Relaxed structures from a DFT study of these cases:
- H2 adsorbed on bare Ru(0001)
- the reaction H2 → H* + H* on bare Ru(0001)

They can include metastable forms and reference structures, such as a clean host or a free molecule. Learned potentials proposed many of the starting structures, and made any amorphous part.

A slab (H2Ru64), relaxed in r2SCAN+rVV10 with the first 32 atoms held:
66
Lattice="10.788 0 0 -5.394 9.3427 0 0 0 22.5" pbc="T T F"
Ru 0 1.557 6
Ru 2.697 1.557 6
Ru 5.394 1.557 6
Ru 8.091 1.557 6
Ru -1.348 3.893 6
Ru 1.348 3.893 6
Ru 4.045 3.893 6
Ru 6.743 3.893 6
Ru -2.697 6.228 6
Ru 0 6.228 6
Ru 2.697 6.228 6
Ru 5.394 6.228 6
Ru -4.045 8.564 6
Ru -1.348 8.564 6
Ru 1.348 8.564 6
Ru 4.045 8.564 6
Ru 1.348 0.779 8.126
Ru 4.045 0.779 8.126
Ru 6.743 0.779 8.126
Ru 9.44 0.779 8.126
Ru 0 3.114 8.126
Ru 2.697 3.114 8.126
Ru 5.394 3.114 8.126
Ru 8.091 3.114 8.126
Ru -1.348 5.45 8.126
Ru 1.348 5.45 8.126
Ru 4.045 5.45 8.126
Ru 6.743 5.45 8.126
Ru -2.697 7.786 8.126
Ru 0 7.786 8.126
Ru 2.697 7.786 8.126
Ru 5.394 7.786 8.126
Ru 2.7 1.563 10.239
Ru 1.346 3.891 10.248
Ru -4.049 8.558 10.238
Ru -1.357 8.57 10.249
Ru 4.046 8.568 10.247
Ru -0.006 1.561 10.251
Ru 5.391 1.558 10.26
Ru 8.087 1.558 10.26
Ru -1.351 3.896 10.26
Ru 4.041 3.895 10.263
Ru 6.738 3.895 10.254
Ru -2.699 6.231 10.261
Ru -0.001 6.232 10.253
Ru 2.692 6.232 10.252
Ru 5.389 6.231 10.263
Ru 1.344 8.564 10.252
Ru 4.063 0.783 12.298
Ru 6.735 0.776 12.302
Ru 9.409 0.785 12.298
Ru -0.021 3.139 12.298
Ru 2.706 3.129 12.301
Ru 5.388 3.116 12.306
Ru 8.087 3.116 12.305
Ru 1.343 5.45 12.303
Ru -1.35 5.458 12.302
Ru 4.038 5.454 12.3
Ru 6.738 5.455 12.306
Ru -2.692 7.768 12.298
Ru -0.008 7.79 12.303
Ru 2.694 7.792 12.303
Ru 5.386 7.769 12.302
Ru 1.329 0.79 12.4
H 1.068 0.375 14.028
H 1.547 1.194 14.036

A slab (H2Ru64), relaxed in r2SCAN+rVV10 with the first 32 atoms held:
66
Lattice="10.788 0 0 -5.394 9.3427 0 0 0 22.5" pbc="T T F"
Ru 0 1.557 6
Ru 2.697 1.557 6
Ru 5.394 1.557 6
Ru 8.091 1.557 6
Ru -1.348 3.893 6
Ru 1.348 3.893 6
Ru 4.045 3.893 6
Ru 6.743 3.893 6
Ru -2.697 6.228 6
Ru 0 6.228 6
Ru 2.697 6.228 6
Ru 5.394 6.228 6
Ru -4.045 8.564 6
Ru -1.348 8.564 6
Ru 1.348 8.564 6
Ru 4.045 8.564 6
Ru 1.348 0.779 8.126
Ru 4.045 0.779 8.126
Ru 6.743 0.779 8.126
Ru 9.44 0.779 8.126
Ru 0 3.114 8.126
Ru 2.697 3.114 8.126
Ru 5.394 3.114 8.126
Ru 8.091 3.114 8.126
Ru -1.348 5.45 8.126
Ru 1.348 5.45 8.126
Ru 4.045 5.45 8.126
Ru 6.743 5.45 8.126
Ru -2.697 7.786 8.126
Ru 0 7.786 8.126
Ru 2.697 7.786 8.126
Ru 5.394 7.786 8.126
Ru -0.002 1.559 10.254
Ru 2.695 1.558 10.254
Ru 5.392 1.559 10.253
Ru 8.089 1.559 10.254
Ru -1.351 3.894 10.255
Ru 1.346 3.894 10.253
Ru 4.044 3.894 10.253
Ru 6.741 3.894 10.253
Ru -2.699 6.23 10.255
Ru -0.002 6.23 10.255
Ru 2.695 6.23 10.254
Ru 5.392 6.23 10.254
Ru -4.048 8.565 10.254
Ru -1.35 8.566 10.254
Ru 1.346 8.565 10.254
Ru 4.043 8.566 10.254
Ru 1.346 0.782 12.303
Ru 4.042 0.78 12.303
Ru 6.739 0.781 12.304
Ru 9.435 0.781 12.304
Ru -0.001 3.115 12.304
Ru 2.693 3.116 12.303
Ru 5.392 3.116 12.304
Ru 8.086 3.114 12.304
Ru -1.352 5.452 12.307
Ru 1.347 5.45 12.304
Ru 4.042 5.452 12.303
Ru 6.737 5.452 12.304
Ru -2.701 7.789 12.303
Ru -0.003 7.79 12.303
Ru 2.694 7.787 12.304
Ru 5.391 7.787 12.303
H -1.338 5.632 15.216
H -1.276 5.535 15.953

A slab (H2Ru64), relaxed in r2SCAN+rVV10 with the first 32 atoms held:
66
Lattice="10.788 0 0 -5.394 9.3427 0 0 0 22.5" pbc="T T F"
Ru 0 1.557 6
Ru 2.697 1.557 6
Ru 5.394 1.557 6
Ru 8.091 1.557 6
Ru -1.348 3.893 6
Ru 1.348 3.893 6
Ru 4.045 3.893 6
Ru 6.743 3.893 6
Ru -2.697 6.228 6
Ru 0 6.228 6
Ru 2.697 6.228 6
Ru 5.394 6.228 6
Ru -4.045 8.564 6
Ru -1.348 8.564 6
Ru 1.348 8.564 6
Ru 4.045 8.564 6
Ru 1.348 0.779 8.126
Ru 4.045 0.779 8.126
Ru 6.743 0.779 8.126
Ru 9.44 0.779 8.126
Ru 0 3.114 8.126
Ru 2.697 3.114 8.126
Ru 5.394 3.114 8.126
Ru 8.091 3.114 8.126
Ru -1.348 5.45 8.126
Ru 1.348 5.45 8.126
Ru 4.045 5.45 8.126
Ru 6.743 5.45 8.126
Ru -2.697 7.786 8.126
Ru 0 7.786 8.126
Ru 2.697 7.786 8.126
Ru 5.394 7.786 8.126
Ru 1.343 3.897 10.244
Ru 4.047 3.898 10.245
Ru -2.699 6.216 10.234
Ru -0.006 6.234 10.248
Ru 2.695 6.232 10.248
Ru 5.394 6.234 10.247
Ru 1.347 8.568 10.249
Ru 4.042 8.568 10.25
Ru 0.001 1.557 10.254
Ru 2.695 1.565 10.26
Ru 5.39 1.558 10.253
Ru 8.089 1.559 10.255
Ru -1.35 3.893 10.257
Ru 6.741 3.893 10.257
Ru -4.044 8.568 10.257
Ru -1.355 8.569 10.257
Ru 6.74 0.777 12.302
Ru 9.434 0.777 12.303
Ru -0.013 3.118 12.3
Ru 5.402 3.119 12.299
Ru 8.088 3.116 12.303
Ru 2.693 3.201 12.326
Ru 1.343 5.45 12.296
Ru -1.344 5.456 12.298
Ru 4.043 5.451 12.295
Ru 6.733 5.456 12.297
Ru -2.702 7.743 12.319
Ru 0.002 7.799 12.298
Ru 2.692 7.789 12.297
Ru 5.384 7.797 12.297
Ru 1.323 0.773 12.359
Ru 4.064 0.772 12.362
H 2.715 1.765 13.349
H -2.682 9.177 13.39

A slab (H2Ru64), relaxed in r2SCAN+rVV10 with the first 32 atoms held:
66
Lattice="10.788 0 0 -5.394 9.3427 0 0 0 22.5" pbc="T T F"
Ru 0 1.557 6
Ru 2.697 1.557 6
Ru 5.394 1.557 6
Ru 8.091 1.557 6
Ru -1.348 3.893 6
Ru 1.348 3.893 6
Ru 4.045 3.893 6
Ru 6.743 3.893 6
Ru -2.697 6.228 6
Ru 0 6.228 6
Ru 2.697 6.228 6
Ru 5.394 6.228 6
Ru -4.045 8.564 6
Ru -1.348 8.564 6
Ru 1.348 8.564 6
Ru 4.045 8.564 6
Ru 1.348 0.779 8.126
Ru 4.045 0.779 8.126
Ru 6.743 0.779 8.126
Ru 9.44 0.779 8.126
Ru 0 3.114 8.126
Ru 2.697 3.114 8.126
Ru 5.394 3.114 8.126
Ru 8.091 3.114 8.126
Ru -1.348 5.45 8.126
Ru 1.348 5.45 8.126
Ru 4.045 5.45 8.126
Ru 6.743 5.45 8.126
Ru -2.697 7.786 8.126
Ru 0 7.786 8.126
Ru 2.697 7.786 8.126
Ru 5.394 7.786 8.126
Ru -0.002 1.559 10.255
Ru 2.695 1.558 10.254
Ru 5.392 1.559 10.254
Ru 8.089 1.558 10.254
Ru -1.351 3.894 10.254
Ru 1.346 3.895 10.254
Ru 4.043 3.894 10.254
Ru 6.74 3.894 10.254
Ru -2.699 6.23 10.254
Ru -0.002 6.23 10.254
Ru 2.695 6.23 10.254
Ru 5.392 6.23 10.254
Ru -4.048 8.566 10.254
Ru -1.351 8.566 10.254
Ru 1.346 8.566 10.254
Ru 4.043 8.566 10.254
Ru 1.345 0.781 12.304
Ru 4.042 0.781 12.304
Ru 6.739 0.781 12.304
Ru 9.436 0.781 12.304
Ru -0.002 3.115 12.304
Ru 2.694 3.116 12.304
Ru 5.391 3.117 12.304
Ru 8.087 3.115 12.304
Ru -1.352 5.454 12.305
Ru 1.346 5.453 12.304
Ru 4.042 5.452 12.303
Ru 6.739 5.452 12.304
Ru -2.7 7.788 12.304
Ru -0.003 7.788 12.304
Ru 2.693 7.788 12.303
Ru 5.391 7.788 12.303
H -1.086 4.117 15.403
H -0.957 4.197 16.133

A slab (H2Ru64), relaxed in r2SCAN+rVV10 with the first 32 atoms held:
66
Lattice="10.788 0 0 -5.394 9.3427 0 0 0 22.5" pbc="T T F"
Ru 0 1.557 6
Ru 2.697 1.557 6
Ru 5.394 1.557 6
Ru 8.091 1.557 6
Ru -1.348 3.893 6
Ru 1.348 3.893 6
Ru 4.045 3.893 6
Ru 6.743 3.893 6
Ru -2.697 6.228 6
Ru 0 6.228 6
Ru 2.697 6.228 6
Ru 5.394 6.228 6
Ru -4.045 8.564 6
Ru -1.348 8.564 6
Ru 1.348 8.564 6
Ru 4.045 8.564 6
Ru 1.348 0.779 8.126
Ru 4.045 0.779 8.126
Ru 6.743 0.779 8.126
Ru 9.44 0.779 8.126
Ru 0 3.114 8.126
Ru 2.697 3.114 8.126
Ru 5.394 3.114 8.126
Ru 8.091 3.114 8.126
Ru -1.348 5.45 8.126
Ru 1.348 5.45 8.126
Ru 4.045 5.45 8.126
Ru 6.743 5.45 8.126
Ru -2.697 7.786 8.126
Ru 0 7.786 8.126
Ru 2.697 7.786 8.126
Ru 5.394 7.786 8.126
Ru -0.007 1.56 10.245
Ru 8.084 1.56 10.247
Ru 6.752 3.901 10.234
Ru 2.692 6.23 10.25
Ru 5.39 6.226 10.247
Ru -4.049 8.56 10.244
Ru 1.345 8.564 10.249
Ru 4.041 8.565 10.248
Ru 2.689 1.555 10.26
Ru 5.387 1.56 10.257
Ru -1.349 3.895 10.257
Ru 1.349 3.893 10.253
Ru 4.043 3.89 10.256
Ru -2.698 6.23 10.257
Ru -0.003 6.23 10.256
Ru -1.351 8.568 10.253
Ru 1.272 0.738 12.326
Ru 6.732 0.77 12.298
Ru 9.436 0.784 12.296
Ru -0.01 3.124 12.3
Ru 5.43 3.139 12.319
Ru 8.087 3.108 12.298
Ru -1.352 5.452 12.303
Ru 1.347 5.456 12.303
Ru 4.031 5.452 12.297
Ru 6.733 5.456 12.297
Ru -2.697 7.777 12.3
Ru 0.001 7.788 12.302
Ru 2.692 7.788 12.297
Ru 5.392 7.788 12.295
Ru 4.06 0.766 12.36
Ru 2.69 3.14 12.361
H 2.511 1.467 13.348
H 4.187 2.422 13.39

A slab (H2Ru64), relaxed in r2SCAN+rVV10 with the first 32 atoms held:
66
Lattice="10.788 0 0 -5.394 9.3427 0 0 0 22.5" pbc="T T F"
Ru 0 1.557 6
Ru 2.697 1.557 6
Ru 5.394 1.557 6
Ru 8.091 1.557 6
Ru -1.348 3.893 6
Ru 1.348 3.893 6
Ru 4.045 3.893 6
Ru 6.743 3.893 6
Ru -2.697 6.228 6
Ru 0 6.228 6
Ru 2.697 6.228 6
Ru 5.394 6.228 6
Ru -4.045 8.564 6
Ru -1.348 8.564 6
Ru 1.348 8.564 6
Ru 4.045 8.564 6
Ru 1.348 0.779 8.126
Ru 4.045 0.779 8.126
Ru 6.743 0.779 8.126
Ru 9.44 0.779 8.126
Ru 0 3.114 8.126
Ru 2.697 3.114 8.126
Ru 5.394 3.114 8.126
Ru 8.091 3.114 8.126
Ru -1.348 5.45 8.126
Ru 1.348 5.45 8.126
Ru 4.045 5.45 8.126
Ru 6.743 5.45 8.126
Ru -2.697 7.786 8.126
Ru 0 7.786 8.126
Ru 2.697 7.786 8.126
Ru 5.394 7.786 8.126
Ru -0.006 1.561 10.25
Ru 2.7 1.563 10.242
Ru 1.346 3.891 10.248
Ru -4.048 8.557 10.236
Ru -1.356 8.57 10.248
Ru 4.048 8.569 10.248
Ru 5.392 1.558 10.26
Ru 8.088 1.558 10.26
Ru -1.35 3.895 10.261
Ru 4.041 3.896 10.263
Ru 6.74 3.896 10.254
Ru -2.698 6.232 10.261
Ru -0.001 6.233 10.253
Ru 2.692 6.232 10.252
Ru 5.389 6.232 10.262
Ru 1.345 8.565 10.252
Ru 4.066 0.784 12.298
Ru 6.736 0.777 12.303
Ru 9.408 0.784 12.298
Ru -0.021 3.139 12.299
Ru 2.709 3.133 12.301
Ru 5.389 3.117 12.305
Ru 8.089 3.117 12.305
Ru 1.343 5.449 12.303
Ru -1.35 5.459 12.302
Ru 4.039 5.457 12.3
Ru 6.739 5.455 12.306
Ru -2.694 7.771 12.299
Ru -0.008 7.792 12.303
Ru 2.696 7.793 12.303
Ru 5.386 7.771 12.3
Ru 1.336 0.794 12.399
H 1.211 0.349 14.038
H 1.475 1.256 14.029

A slab (H2Ru64), relaxed in r2SCAN+rVV10 with the first 32 atoms held:
66
Lattice="10.788 0 0 -5.394 9.3427 0 0 0 22.5" pbc="T T F"
Ru 0 1.557 6
Ru 2.697 1.557 6
Ru 5.394 1.557 6
Ru 8.091 1.557 6
Ru -1.348 3.893 6
Ru 1.348 3.893 6
Ru 4.045 3.893 6
Ru 6.743 3.893 6
Ru -2.697 6.228 6
Ru 0 6.228 6
Ru 2.697 6.228 6
Ru 5.394 6.228 6
Ru -4.045 8.564 6
Ru -1.348 8.564 6
Ru 1.348 8.564 6
Ru 4.045 8.564 6
Ru 1.348 0.779 8.126
Ru 4.045 0.779 8.126
Ru 6.743 0.779 8.126
Ru 9.44 0.779 8.126
Ru 0 3.114 8.126
Ru 2.697 3.114 8.126
Ru 5.394 3.114 8.126
Ru 8.091 3.114 8.126
Ru -1.348 5.45 8.126
Ru 1.348 5.45 8.126
Ru 4.045 5.45 8.126
Ru 6.743 5.45 8.126
Ru -2.697 7.786 8.126
Ru 0 7.786 8.126
Ru 2.697 7.786 8.126
Ru 5.394 7.786 8.126
Ru 2.694 1.559 10.249
Ru 5.393 1.56 10.25
Ru -1.35 3.889 10.25
Ru 1.35 3.896 10.244
Ru 6.736 3.896 10.244
Ru -4.052 8.568 10.243
Ru 1.351 8.568 10.243
Ru 4.043 8.56 10.248
Ru -0.002 1.559 10.262
Ru 8.089 1.559 10.262
Ru 4.043 3.893 10.255
Ru -2.699 6.23 10.256
Ru -0.003 6.23 10.257
Ru 2.693 6.231 10.255
Ru 5.392 6.231 10.254
Ru -1.351 8.565 10.256
Ru 1.359 0.777 12.301
Ru 4.041 0.793 12.298
Ru 6.727 0.777 12.301
Ru 9.435 0.766 12.324
Ru 0.012 3.125 12.321
Ru 2.691 3.113 12.299
Ru 5.393 3.113 12.299
Ru 8.071 3.123 12.321
Ru -1.353 5.449 12.32
Ru 1.354 5.447 12.299
Ru 6.731 5.449 12.3
Ru 4.042 5.453 12.301
Ru -2.715 7.796 12.319
Ru 0.009 7.796 12.319
Ru 2.693 7.786 12.3
Ru 5.393 7.785 12.3
H -1.348 2.337 13.382
H -1.349 7.014 13.385
